Computed properties of Ag3LuBr6 (R3)

This crystal was built from Na3LuCl6 (R3; itself a constructed crystal) by replacing Cl by Br, then replacing Na by Ag.

How was it computed?
r2SCAN: meta-GGA DFT (our DFT code), gave the structure
HSE06: hybrid DFT (our DFT code), at the r2SCAN geometry
PBEsol: plane-wave DFT (our DFT code), relaxed for itself

Computing times, on virtual CPUs of a shared AMD EPYC server
Method | k-points | One run
r2SCAN (our DFT code) | 4×4×4 | 75 s on 1 CPU
PBEsol (our DFT code) | 4×4×4 | 41 s on 1 CPU
rSCAN (VASP) | 4×4×4 | not given
TASK (GPAW) | 4×4×4 | not given
HSE06 (our DFT code) | 3×3×3 | 52 s on 2 CPUs
HISS+SOC (our DFT code) | 3×3×3 | 3.2 min on 6 CPUs
HSE06+BSE (VASP) | 4×4×4 | not given
One run is the wall time to compute the 10-atom cell from scratch, at fixed geometry with those k-points, plus any analysis of its bands, orbitals and charges, which differs between methods. The time of a method with +BSE in its name includes its semilocal bands and screening, but not the run whose gap it borrows.

The formation energy's elemental references include the Br2 molecule.

Where are the atoms?
The crystal is trigonal (R3). Its primitive cell in JSON:
{"lattice_angstrom": [[3.5556, 2.0528, 6.4498], [-3.5556, 2.0528, 6.4498], [0.0, -4.1056, 6.4498]], "species": ["Ag", "Ag", "Ag", "Br", "Br", "Br", "Br", "Br", "Br", "Lu"], "fractional": [[0.9953, 0.9953, 0.9953], [0.8043, 0.8043, 0.8043], [0.5036, 0.5036, 0.5036], [0.9217, 0.2129, 0.5648], [0.2129, 0.5648, 0.9217], [0.5648, 0.9217, 0.2129], [0.4013, 0.0876, 0.7061], [0.0876, 0.7061, 0.4013], [0.7061, 0.4013, 0.0876], [0.3118, 0.3118, 0.3118]]}

What does the calculation predict?
Method | Band gap (eV) | Formation energy (eV/atom) | Volume per atom (Å³) | Mean static permittivity
r2SCAN | 2.57 | −1.198 | 28.25 | 10.2
HSE06 | 3.33 | n/a | n/a | n/a
PBEsol | 1.79 | −1.001 | 26.86 | 11.1

In r2SCAN the gap is nearly direct; the valence edge is mainly Br p and Ag d; the conduction edge is mainly Ag s and Br s. Excitons were added by the Bethe-Salpeter equation (HSE06+BSE, in VASP), on r2SCAN bands moved rigidly to the gap of HSE06. The equation's k-mesh and limited bands can put its refractive index 5% off, or 10% near the absorption edge. HSE06's gap is often 1 to 3 eV too narrow in a wide-gap crystal, and about 1 eV in a thin film, which puts the excitons too low by as much, and an index up to 15% too high. In HSE06+BSE, the mean refractive index at 589 nm is 2.22.

What is known of its stability?
At 0 K, r2SCAN finds no imaginary vibration at the zone centre.